Relaxed surfaces of AuNCa3 (Pm-3m)

Miller indices refer to the conventional cell with roughly a = 4.8 Å. A slab's termination, or an adsorbate's site, needn't be the most stable one. Unless it was free, the lattice is the bulk crystal's, which may come from another functional.

A (100) slab (3 Au, 9 Ca and 3 N atoms), relaxed in r2SCAN with the first 5 atoms held:
15
Lattice="4.8041 0 0 0 4.8041 0 0 0 27.0304" pbc="T T F"
Au 0 0 12.314
Ca 2.402 2.402 12.314
Ca 2.402 0 14.716
Ca 0 2.402 14.716
N 2.402 2.402 14.716
Ca 2.402 2.402 7.547
Au 0 0 7.872
N 2.402 2.402 9.834
Ca 2.402 0 9.949
Ca 0 2.402 9.949
Ca 2.402 2.402 17.128
Au 0 0 17.158
N 2.402 2.402 19.435
Ca 2.402 0 19.577
Ca 0 2.402 19.577

A (110) slab (5 Au, 15 Ca and 5 N atoms), relaxed in r2SCAN:
25
Lattice="4.8041 0 0 0 6.7941 0 0 0 32.0052" pbc="T T F"
Ca 2.402 1.905 7.863
Ca 0 6.534 9.023
N 2.402 0.128 9.228
Au 0 3.205 9.447
Ca 2.402 4.907 10.65
Ca 2.402 1.509 11.099
Au 0 0.004 12.65
N 2.402 3.439 12.597
Ca 0 3.495 12.596
Ca 2.402 5.217 14.236
Ca 2.402 1.84 14.372
Ca 0 0.038 16.003
N 2.402 0.08 16.003
Au 0 3.481 16.003
Ca 2.402 1.84 17.633
Ca 2.402 5.217 17.769
Au 0 0.004 19.356
N 2.402 3.439 19.408
Ca 0 3.495 19.409
Ca 2.402 1.509 20.907
Ca 2.402 4.907 21.355
Au 0 3.205 22.558
N 2.402 0.128 22.777
Ca 0 6.534 22.983
Ca 2.402 1.905 24.143

A (221) slab (14 Au, 42 Ca and 14 N atoms), relaxed in r2SCAN with the first 24 atoms held:
70
Lattice="10.7424 0 0 -4.297 12.8909 0 0 0 26.2297" pbc="T T F"
Ca 7.52 2.507 11.513
Au 6.445 5.729 11.513
Ca 5.371 8.952 11.513
Au 4.297 12.175 11.513
Ca 5.371 0 12.314
N -1.074 3.223 12.314
Ca 4.297 3.223 12.314
Ca 3.223 6.445 12.314
N -3.223 9.668 12.314
Ca 2.148 9.668 12.314
Au 2.148 0.716 13.115
Ca 1.074 3.939 13.115
Au 0 7.162 13.115
Ca -1.074 10.384 13.115
Ca 9.668 1.432 13.916
N 3.223 4.655 13.916
Ca 8.594 4.655 13.916
Ca 7.52 7.878 13.916
N 1.074 11.1 13.916
Ca 6.445 11.1 13.916
Au 6.445 2.148 14.716
Ca 5.371 5.371 14.716
Au 4.297 8.594 14.716
Ca 3.223 11.817 14.716
Ca 0.241 5.022 7.939
Ca 10.16 0.147 7.981
Ca 7.854 6.627 7.991
Ca -1.758 11.464 7.968
Au 8.678 2.836 8.612
Au 6.484 9.605 8.62
Ca 4.26 6.857 8.987
N 1.317 0.131 9.068
Ca 6.446 0.48 9.148
Ca 5.556 3.776 9.054
N -0.906 6.608 9.089
Ca 3.357 10.161 9.229
N 6.262 5.9 9.375
Ca 3.144 1.331 9.827
Ca 0.998 7.668 9.871
Au 2.271 4.394 10.117
Au 0.259 10.841 10.102
N 3.262 8.293 10.536
N 5.401 1.908 10.566
Ca -2.096 8.424 10.588
Ca 0.028 1.956 10.662
Ca -1.259 5.135 10.813
Ca -3.37 11.595 10.842
Ca 2.229 6.313 15.427
Ca 0.041 12.712 15.39
Ca 3.086 2.967 15.576
Ca 0.95 9.435 15.628
N 7.423 6.173 15.708
N 5.297 12.551 15.656
Au -0.253 3.511 16.139
Au -2.331 10.006 16.104
Ca 1.028 0.513 16.367
Ca -1.15 7.051 16.403
N 4.28 8.811 16.868
Ca 8.407 1.108 16.986
Ca 7.461 4.408 17.104
N 1.028 7.23 17.15
N 3.19 0.74 17.168
Ca 6.172 7.587 17.168
Ca 5.299 10.794 17.227
Au 4.221 4.924 17.62
Au 1.977 11.678 17.601
Ca 4.73 1.877 18.23
Ca 1.034 5.262 18.26
Ca 2.576 8.449 18.265
Ca -1.124 11.66 18.294

A (211) slab (6 Au, 18 Ca and 6 N atoms), relaxed in r2SCAN with the first 12 atoms held:
30
Lattice="6.7941 0 0 0 8.321 0 0 0 26.7877" pbc="T T F"
Ca 1.699 2.774 11.433
Ca 5.096 2.774 11.433
N 0 1.387 12.413
Au 0 5.547 12.413
Ca 3.397 5.547 12.413
Ca 1.699 0 13.394
Ca 5.096 0 13.394
Ca 0 2.774 14.374
Au 3.397 2.774 14.374
N 3.397 6.934 14.374
Ca 1.699 5.547 15.355
Ca 5.096 5.547 15.355
Ca 0.002 8.31 7.174
Ca 3.396 2.336 8.641
N 0 6.847 8.676
Au 0 2.658 8.836
Ca 1.667 5.495 9.332
Ca 5.127 5.492 9.329
N 3.398 4.024 10.232
Ca 6.792 8.272 10.459
Au 3.397 8.265 10.696
Au 0 0.056 16.092
Ca 3.395 0.049 16.329
N 0 4.297 16.556
Ca 1.73 2.829 17.458
Ca 5.064 2.826 17.456
Au 3.397 5.663 17.951
N 3.397 1.474 18.112
Ca 6.793 5.985 18.147
Ca 3.399 0.011 19.613
